Relaxed surfaces of Si2H2O3 (P321)

Miller indices refer to the conventional cell with roughly a = 5.0 Å, c = 4.5 Å. A slab's termination, or an adsorbate's site, needn't be the most stable one. Unless it was free, the lattice is the bulk crystal's, which may come from another functional.

A (0001) slab (6 H, 9 O and 6 Si atoms), relaxed in r2SCAN:
21
Lattice="5.0633 0 0 -2.5316 4.3849 0 0 0 27.3783" pbc="T T F"
H 0 2.923 6.857
Si 0 2.923 8.325
O 2.961 0 8.869
O 1.051 1.82 8.869
O -1.481 2.564 8.869
Si 2.532 1.462 9.413
H 2.532 1.462 10.881
H 0 2.923 11.678
Si 0 2.923 13.146
O 2.963 0 13.689
O 1.05 1.819 13.689
O -1.482 2.566 13.689
Si 2.532 1.462 14.232
H 2.532 1.462 15.7
H 0 2.923 16.497
Si 0 2.923 17.965
O 2.961 0 18.509
O 1.051 1.821 18.509
O -1.48 2.564 18.509
Si 2.532 1.462 19.054
H 2.532 1.462 20.521
